Relaxed structures: Pnma SrZrO3(001) on F-43m InP(110)

1 cell of SrZrO3(001) on 2 of InP(110), with [100] along [001]; the film is strained by +1.5% and +1.0% in the plane and −0.9% along its normal. The learned potential PET-MAD placed the film on the substrate, for up to three pairs of terminations. DFT then relaxed up to 6 Å on each side of the interface, with the rest of the substrate held and the rest of the film rigid, and the same atoms of each slab alone.

The interface (22 In, 42 O, 22 P, 14 Sr and 14 Zr atoms), relaxed in r2SCAN+rVV10:
114
Lattice="0 5.886 0 -8.3241 0 0 0 0 56" pbc="T T F"
P -6.245 4.235 7.093
P -2.083 4.235 7.093
In -4.165 5.468 7.754
In -0.003 5.468 7.754
In -6.24 2.93 9.313
In -2.079 2.93 9.313
P -8.322 1.466 9.413
P -4.16 1.466 9.413
P -6.242 4.383 11.447
P -2.08 4.383 11.447
In -8.322 5.865 11.507
In -4.16 5.865 11.507
P -4.162 1.472 13.553
P 0 1.472 13.553
In -6.243 2.943 13.553
In -2.081 2.943 13.553
In -4.162 0 15.634
In 0 0 15.634
P -6.243 4.415 15.634
P -2.081 4.415 15.634
P -4.162 1.472 17.715
P 0 1.472 17.715
In -6.243 2.943 17.715
In -2.081 2.943 17.715
In -4.162 0 19.796
In 0 0 19.796
P -6.243 4.415 19.796
P -2.081 4.415 19.796
P -4.162 1.472 21.877
P 0 1.472 21.877
In -6.243 2.943 21.877
In -2.081 2.943 21.877
In -8.322 5.871 23.938
In -4.165 5.871 23.938
P -6.243 4.396 23.976
P -2.082 4.402 23.976
P -4.163 1.482 25.999
P 0 1.481 25.998
In -2.082 2.941 26.081
In -6.244 2.951 26.096
In -4.149 5.732 27.913
In -0.015 5.732 27.912
P -2.082 4.225 28.272
P -6.244 4.272 28.262
O -0.045 0.953 29.749
O -4.118 0.953 29.75
Zr -8.323 2.561 30.927
Zr -4.164 2.561 30.929
Sr -2.082 5.702 30.907
Sr -6.243 5.786 30.891
O -6.243 2.514 31.11
O -2.081 2.541 31.289
O -8.22 4.472 31.866
O -4.267 4.472 31.866
O -8.214 1.44 32.61
O -4.272 1.44 32.612
O -2.082 5.588 33.436
Sr -6.243 2.692 33.671
Zr -4.139 5.497 33.688
Zr -0.024 5.498 33.686
Sr -2.08 2.36 33.78
O -6.244 5.439 33.951
O -3.922 3.802 34.89
O -0.24 3.808 34.895
O -3.852 0.853 35.365
O -0.315 0.862 35.358
O -6.242 2.43 36.17
Sr -2.08 5.302 36.52
Zr -4.162 2.554 36.567
Zr 0 2.553 36.567
Sr -6.244 5.694 36.614
O -2.082 2.671 36.963
O -8.008 4.245 37.777
O -4.473 4.253 37.769
O -8.014 1.304 38.223
O -4.47 1.312 38.23
O -2.083 5.609 39.036
Sr -6.244 2.75 39.385
Zr -4.162 5.497 39.431
Zr -0.001 5.496 39.432
Sr -2.079 2.359 39.478
O -6.242 5.38 39.829
O -3.856 3.796 40.633
O -0.313 3.805 40.641
O -3.852 0.853 41.093
O -0.315 0.862 41.086
O -6.242 2.43 41.899
Sr -2.08 5.302 42.249
Zr -4.162 2.554 42.296
Zr 0 2.553 42.296
Sr -6.244 5.694 42.343
O -2.082 2.671 42.692
O -8.008 4.245 43.506
O -4.473 4.253 43.498
O -8.014 1.304 43.952
O -4.47 1.312 43.959
O -2.08 5.621 44.813
Sr -6.244 2.767 45.095
Sr -2.082 2.35 45.16
Zr -8.314 5.535 45.19
Zr -4.171 5.538 45.189
O -6.242 5.329 45.554
O -3.93 3.666 46.207
O -0.234 3.665 46.21
O -3.984 0.792 46.881
O -0.173 0.792 46.882
O -6.24 2.377 47.927
Zr -4.123 2.789 47.959
Zr -0.038 2.789 47.96
Sr -6.242 5.654 48.058
Sr -2.08 5.618 48.216
O -2.079 2.357 48.321
O -8.269 4.456 48.915
O -4.207 4.458 48.913

The strained slab of Pnma SrZrO3(001) alone (42 O, 14 Sr and 14 Zr atoms), relaxed in r2SCAN+rVV10:
70
Lattice="0 5.886 0 -8.3241 0 0 0 0 32" pbc="T T F"
O -4.115 0.665 6.517
O -0.048 0.664 6.516
O -6.243 2.772 7.104
Sr -6.243 5.374 7.208
Sr -2.082 5.346 7.376
Zr -8.283 2.331 7.472
Zr -4.202 2.331 7.474
O -2.081 2.731 7.507
O -8.155 4.319 8.554
O -4.332 4.32 8.553
O -8.084 1.456 9.221
O -4.4 1.456 9.223
O -2.081 5.68 9.871
Zr -4.153 5.475 10.247
Zr -0.009 5.476 10.245
Sr -2.079 2.367 10.326
Sr -6.242 2.784 10.268
O -6.243 5.383 10.614
O -3.854 3.819 11.476
O -0.307 3.825 11.481
O -3.852 0.856 11.934
O -0.315 0.866 11.927
O -6.242 2.434 12.74
Zr -4.162 2.558 13.137
Zr 0 2.556 13.137
Sr -2.08 5.305 13.09
Sr -6.244 5.698 13.184
O -2.082 2.675 13.533
O -8.008 4.248 14.347
O -4.473 4.257 14.339
O -8.014 1.307 14.793
O -4.47 1.315 14.8
O -2.083 5.612 15.606
Sr -2.079 2.362 16.048
Sr -6.244 2.754 15.955
Zr -4.162 5.501 16.001
Zr -0.001 5.5 16.002
O -6.242 5.384 16.399
O -3.856 3.799 17.203
O -0.313 3.809 17.211
O -3.852 0.856 17.663
O -0.315 0.866 17.656
O -6.242 2.434 18.469
Sr -2.08 5.305 18.819
Zr -4.162 2.558 18.866
Zr 0 2.556 18.866
Sr -6.244 5.698 18.913
O -2.082 2.675 19.262
O -8.008 4.248 20.076
O -4.473 4.257 20.068
O -8.014 1.307 20.522
O -4.47 1.315 20.529
O -2.08 5.625 21.383
Sr -2.082 2.353 21.73
Sr -6.244 2.77 21.665
Zr -8.314 5.539 21.76
Zr -4.171 5.541 21.759
O -6.242 5.332 22.124
O -3.93 3.669 22.777
O -0.234 3.668 22.78
O -3.984 0.796 23.451
O -0.173 0.796 23.452
O -6.24 2.38 24.497
Zr -4.123 2.793 24.529
Zr -0.038 2.792 24.53
Sr -6.242 5.657 24.628
Sr -2.08 5.621 24.786
O -2.079 2.361 24.891
O -8.269 4.459 25.485
O -4.207 4.462 25.483

The interface (22 In, 42 O, 22 P, 14 Sr and 14 Zr atoms), relaxed in r2SCAN+rVV10:
114
Lattice="0 5.886 0 -8.3241 0 0 0 0 56" pbc="T T F"
P -6.245 4.235 7.006
P -2.083 4.235 7.006
In -4.165 5.468 7.667
In -0.003 5.468 7.667
In -6.24 2.93 9.226
In -2.079 2.93 9.226
P -8.322 1.466 9.326
P -4.16 1.466 9.326
P -6.242 4.383 11.36
P -2.08 4.383 11.36
In -8.322 5.865 11.42
In -4.16 5.865 11.42
P -4.162 1.472 13.466
P 0 1.472 13.466
In -6.243 2.943 13.466
In -2.081 2.943 13.466
In -4.162 0 15.547
In 0 0 15.547
P -6.243 4.415 15.547
P -2.081 4.415 15.547
P -4.162 1.472 17.628
P 0 1.472 17.628
In -6.243 2.943 17.628
In -2.081 2.943 17.628
In -4.162 0 19.709
In 0 0 19.709
P -6.243 4.415 19.709
P -2.081 4.415 19.709
P -4.162 1.472 21.79
P 0 1.472 21.79
In -6.243 2.943 21.79
In -2.081 2.943 21.79
P -6.242 4.397 23.89
P -2.08 4.404 23.889
In -8.32 5.873 23.852
In -4.164 5.873 23.852
P -8.322 1.485 25.912
P -4.16 1.485 25.912
In -2.079 2.945 25.996
In -6.241 2.954 26.011
In -4.144 5.737 27.827
In -0.009 5.737 27.827
P -2.078 4.23 28.186
P -6.24 4.277 28.176
O -4.108 0.963 29.662
O -0.034 0.963 29.661
Zr -8.31 2.572 30.838
Zr -4.151 2.571 30.84
Sr -2.071 5.715 30.819
Sr -6.232 5.797 30.804
O -6.231 2.524 31.023
O -2.069 2.549 31.201
O -8.209 4.482 31.779
O -4.255 4.482 31.778
O -8.201 1.451 32.522
O -4.259 1.451 32.524
O -2.069 5.599 33.348
Sr -6.23 2.703 33.582
Zr -4.127 5.508 33.599
Zr -0.011 5.509 33.597
Sr -2.068 2.371 33.693
O -6.231 5.45 33.863
O -3.909 3.813 34.802
O -0.228 3.819 34.807
O -3.84 0.864 35.276
O -0.303 0.874 35.269
O -6.229 2.442 36.082
Sr -2.068 5.313 36.432
Zr -8.312 2.564 36.479
Zr -4.149 2.566 36.479
Sr -6.232 5.706 36.526
O -2.07 2.683 36.875
O -7.996 4.256 37.689
O -4.461 4.265 37.681
O -8.002 1.315 38.135
O -4.458 1.323 38.142
O -2.071 5.62 38.948
Sr -6.232 2.762 39.297
Zr -8.312 5.507 39.343
Zr -4.15 5.509 39.343
Sr -2.067 2.37 39.39
O -6.229 5.392 39.741
O -3.844 3.807 40.545
O -0.301 3.817 40.553
O -3.84 0.864 41.005
O -0.303 0.874 40.998
O -6.229 2.442 41.811
Zr -8.312 2.564 42.208
Zr -4.149 2.566 42.208
Sr -2.068 5.313 42.161
Sr -6.232 5.706 42.255
O -2.07 2.683 42.604
O -7.996 4.256 43.418
O -4.461 4.265 43.41
O -8.002 1.315 43.864
O -4.458 1.323 43.87
O -2.083 5.486 44.688
Sr -2.04 2.481 45.091
Sr -6.234 2.735 45.068
Zr -8.312 5.485 45.076
Zr -4.15 5.556 45.089
O -6.232 5.448 45.451
O -3.982 3.686 46.139
O -0.45 1.12 46.422
O -0.16 4.043 46.564
O -3.888 0.783 46.836
O -6.237 2.401 47.752
Zr -4.119 2.77 47.881
Zr -0.053 2.231 47.97
Sr -2.023 5.38 48.029
Sr -6.187 5.571 47.97
O -2.056 2.692 48.249
O -4.267 4.421 48.868
O -8.267 0.593 49.001

The strained slab of Pnma SrZrO3(001) alone (42 O, 14 Sr and 14 Zr atoms), relaxed in r2SCAN+rVV10:
70
Lattice="0 5.886 0 -8.3241 0 0 0 0 33.6" pbc="T T F"
O -4.101 0.684 7.229
O -0.035 0.683 7.228
O -6.229 2.79 7.816
Sr -6.229 5.392 7.917
Sr -2.068 5.364 8.089
Zr -8.27 2.349 8.185
Zr -4.188 2.35 8.187
O -2.068 2.75 8.219
O -8.141 4.338 9.265
O -4.319 4.339 9.265
O -8.072 1.475 9.934
O -4.386 1.475 9.936
O -2.068 5.698 10.584
Sr -2.067 2.383 11.04
Sr -6.229 2.802 10.98
Zr -8.32 5.494 10.957
Zr -4.14 5.493 10.959
O -6.23 5.402 11.327
O -3.841 3.837 12.188
O -0.294 3.843 12.193
O -3.839 0.874 12.646
O -0.302 0.884 12.639
O -6.229 2.452 13.452
Zr -8.311 2.574 13.849
Zr -4.149 2.576 13.849
Sr -2.067 5.324 13.802
Sr -6.231 5.716 13.896
O -2.069 2.693 14.245
O -7.995 4.266 15.059
O -4.46 4.275 15.051
O -8.001 1.326 15.505
O -4.457 1.334 15.512
O -2.07 5.631 16.318
Sr -6.231 2.772 16.667
Zr -8.312 5.518 16.714
Zr -4.149 5.519 16.713
Sr -2.066 2.381 16.76
O -6.229 5.402 17.111
O -3.843 3.817 17.915
O -0.3 3.827 17.923
O -3.839 0.874 18.375
O -0.302 0.884 18.368
O -6.229 2.452 19.181
Sr -2.067 5.324 19.531
Zr -8.311 2.574 19.578
Zr -4.149 2.576 19.578
Sr -6.231 5.716 19.625
O -2.069 2.693 19.974
O -7.995 4.266 20.788
O -4.46 4.275 20.78
O -8.001 1.326 21.234
O -4.457 1.334 21.241
O -2.082 5.496 22.058
Sr -6.233 2.745 22.438
Zr -8.311 5.495 22.446
Sr -2.039 2.491 22.462
Zr -4.149 5.566 22.459
O -6.231 5.459 22.821
O -3.981 3.696 23.509
O -0.449 1.13 23.792
O -0.16 4.054 23.934
O -3.887 0.794 24.206
O -6.236 2.412 25.122
Zr -0.052 2.241 25.34
Zr -4.119 2.781 25.251
Sr -6.186 5.581 25.34
Sr -2.022 5.391 25.399
O -2.055 2.702 25.619
O -4.266 4.431 26.238
O -8.266 0.603 26.371
